Relaxed structures: Ag2ZrCl6

Films of Ag2ZrCl6 with (0001) faces were cut to different thicknesses. Each has the bulk's composition, and bare surfaces. Indices refer to the conventional cell of the ordered crystal (R-3). The in-plane lattice was held at the bulk's, and all atoms relaxed.

Ag2ZrCl6 (R-3), relaxed in HSE06 (VASP):
{"group": "R-3", "cell": {"a": 6.833, "c": 17.871}, "sites": [["Ag", "6c", 0, 0, 0.2149], ["Cl", "18f", 0.0215, 0.7181, 0.081], ["Zr", "3a", 0, 0, 0]]}

Ag2ZrCl6 (R-3), relaxed in r2SCAN (VASP):
{"group": "R-3", "cell": {"a": 6.664, "c": 17.668}, "sites": [["Ag", "6c", 0, 0, 0.2086], ["Cl", "18f", 0.0155, 0.382, 0.7484], ["Zr", "3a", 0, 0, 0]]}

The (0001) surface of Ag2ZrCl6 (R-3), 5.8 Å film, relaxed in HSE06 (VASP):
9
Lattice="6.8349 0 0 -3.4175 5.9192 0 0 0 17.6888" pbc="T T F"
Cl 4.354 0.174 7.417
Cl 1.391 2.062 7.417
Cl 4.507 3.684 7.417
Ag 0 0 8.478
Zr 3.417 1.973 8.844
Ag 0 3.946 9.211
Cl 2.328 0.262 10.271
Cl 5.444 1.885 10.271
Cl 2.481 3.772 10.271

The (0001) surface of Ag2ZrCl6 (R-3), 5.8 Å film, relaxed in PBEsol (VASP):
9
Lattice="6.5877 0 0 -3.2939 5.7051 0 0 0 17.6888" pbc="T T F"
Cl 4.195 0.104 7.398
Cl 1.287 2.02 7.398
Cl 4.4 3.581 7.398
Ag 0 0 8.48
Zr 3.294 1.902 8.844
Ag 0 3.803 9.209
Cl 2.188 0.223 10.29
Cl 5.301 1.783 10.29
Cl 2.393 3.699 10.29

The (0001) surface of Ag2ZrCl6 (R-3), 5.8 Å film, relaxed in r2SCAN (VASP):
9
Lattice="6.6637 0 0 -3.3319 5.7709 0 0 0 17.6888" pbc="T T F"
Cl 4.238 0.124 7.385
Cl 1.321 2.039 7.385
Cl 4.437 3.608 7.385
Ag 0 0 8.54
Zr 3.332 1.924 8.844
Ag 0 3.847 9.148
Cl 2.226 0.24 10.304
Cl 5.343 1.808 10.304
Cl 2.426 3.723 10.304

The (0001) surface of Ag2ZrCl6 (R-3), 11.7 Å film, relaxed in HSE06 (VASP):
18
Lattice="6.8349 0 0 -3.4175 5.9192 0 0 0 23.5263" pbc="T T F"
Cl 4.405 0.182 7.338
Cl 1.373 2.013 7.338
Cl 4.474 3.724 7.338
Ag 0 0 8.496
Zr 3.417 1.973 8.599
Cl 2.324 0.32 10.227
Cl 5.396 1.852 10.227
Cl 2.533 3.747 10.227
Ag 0 3.946 10.92
Ag 3.417 1.973 12.606
Cl 0.884 2.173 13.3
Cl -1.978 4.067 13.3
Cl 1.094 5.599 13.3
Zr 0 3.946 14.927
Ag 0 0 15.03
Cl -1.057 2.195 16.188
Cl 2.045 3.906 16.188
Cl -0.988 5.737 16.188

The (0001) surface of Ag2ZrCl6 (R-3), 11.7 Å film, relaxed in PBEsol (VASP):
18
Lattice="6.5877 0 0 -3.2939 5.7051 0 0 0 23.5263" pbc="T T F"
Cl 4.231 0.086 7.386
Cl 1.253 1.998 7.386
Cl 4.398 3.621 7.386
Ag 0 0 8.504
Zr 3.294 1.902 8.647
Cl 2.187 0.275 10.28
Cl 5.257 1.756 10.28
Cl 2.438 3.674 10.28
Ag 0 3.803 11.097
Ag 3.294 1.902 12.43
Cl 0.855 2.031 13.246
Cl -1.963 3.949 13.246
Cl 1.107 5.431 13.246
Zr 0 3.803 14.879
Ag 0 0 15.022
Cl -1.104 2.084 16.14
Cl 2.041 3.707 16.14
Cl -0.937 5.619 16.14

The (0001) surface of Ag2ZrCl6 (R-3), 11.7 Å film, relaxed in r2SCAN (VASP):
18
Lattice="6.6637 0 0 -3.3319 5.7709 0 0 0 23.5263" pbc="T T F"
Cl 4.239 0.082 7.341
Cl 1.283 2.059 7.341
Cl 4.473 3.63 7.341
Ag 0 0 8.442
Zr 3.332 1.924 8.607
Cl 2.197 0.306 10.252
Cl 5.301 1.75 10.252
Cl 2.498 3.716 10.252
Ag 0 3.847 11.019
Ag 3.332 1.924 12.508
Cl 0.834 2.055 13.274
Cl -1.969 4.021 13.274
Cl 1.135 5.465 13.274
Zr 0 3.847 14.919
Ag 0 0 15.085
Cl -1.141 2.141 16.185
Cl 2.049 3.712 16.185
Cl -0.907 5.689 16.185

The (0001) surface of Ag2ZrCl6 (R-3), 17.5 Å film, relaxed in HSE06 (VASP):
27
Lattice="6.8349 0 0 -3.4175 5.9192 0 0 0 29.3638" pbc="T T F"
Cl 4.405 0.181 7.279
Cl 1.371 2.014 7.279
Cl 4.476 3.725 7.279
Ag 0 0 8.447
Zr 3.417 1.973 8.537
Cl 2.324 0.321 10.167
Cl 5.394 1.852 10.167
Cl 2.534 3.746 10.167
Ag 0 3.946 10.875
Ag 3.417 1.973 12.514
Cl 0.895 2.154 13.234
Cl -2 4.068 13.234
Cl 1.105 5.617 13.234
Zr 0 3.946 14.682
Cl -1.105 2.275 16.129
Cl 2 3.825 16.129
Cl -0.895 5.739 16.129
Ag 0 0 16.85
Ag 0 3.946 18.488
Cl 4.858 0.121 19.196
Cl 1.093 1.652 19.196
Cl 4.301 4.147 19.196
Zr 0 0 20.827
Ag 3.417 1.973 20.917
Cl -0.988 1.792 22.084
Cl 2.359 4.168 22.084
Cl -1.371 5.879 22.084

The (0001) surface of Ag2ZrCl6 (R-3), 17.5 Å film, relaxed in PBEsol (VASP):
27
Lattice="6.5877 0 0 -3.2939 5.7051 0 0 0 29.3638" pbc="T T F"
Cl 4.238 0.091 7.38
Cl 1.254 1.989 7.38
Cl 4.39 3.625 7.38
Ag 0 0 8.522
Zr 3.294 1.902 8.638
Cl 2.195 0.266 10.273
Cl 5.26 1.768 10.273
Cl 2.426 3.671 10.273
Ag 0 3.803 11.16
Ag 3.294 1.902 12.387
Cl 0.873 1.992 13.25
Cl -2.005 3.953 13.25
Cl 1.132 5.465 13.25
Zr 0 3.803 14.682
Cl -1.132 2.142 16.114
Cl 2.005 3.654 16.114
Cl -0.873 5.615 16.114
Ag 0 0 16.976
Ag 0 3.803 18.204
Cl 4.622 0.133 19.091
Cl 1.098 1.636 19.091
Cl 4.162 3.936 19.091
Zr 0 0 20.725
Ag 3.294 1.902 20.842
Cl -0.944 1.811 21.984
Cl 2.198 3.982 21.984
Cl -1.254 5.618 21.984

The (0001) surface of Ag2ZrCl6 (R-3), 17.5 Å film, relaxed in r2SCAN (VASP):
27
Lattice="6.6637 0 0 -3.3319 5.7709 0 0 0 29.3638" pbc="T T F"
Cl 4.245 0.083 7.31
Cl 1.281 2.053 7.31
Cl 4.469 3.635 7.31
Ag 0 0 8.437
Zr 3.332 1.924 8.57
Cl 2.202 0.304 10.22
Cl 5.3 1.755 10.22
Cl 2.494 3.712 10.22
Ag 0 3.847 10.993
Ag 3.332 1.924 12.47
Cl 0.837 2.014 13.236
Cl -2.006 4.039 13.236
Cl 1.169 5.489 13.236
Zr 0 3.847 14.682
Cl -1.169 2.206 16.128
Cl 2.006 3.655 16.128
Cl -0.837 5.68 16.128
Ag 0 0 16.894
Ag 0 3.847 18.37
Cl 4.696 0.169 19.144
Cl 1.13 1.62 19.144
Cl 4.169 3.982 19.144
Zr 0 0 20.793
Ag 3.332 1.924 20.927
Cl -0.913 1.841 22.054
Cl 2.194 4.06 22.054
Cl -1.281 5.642 22.054
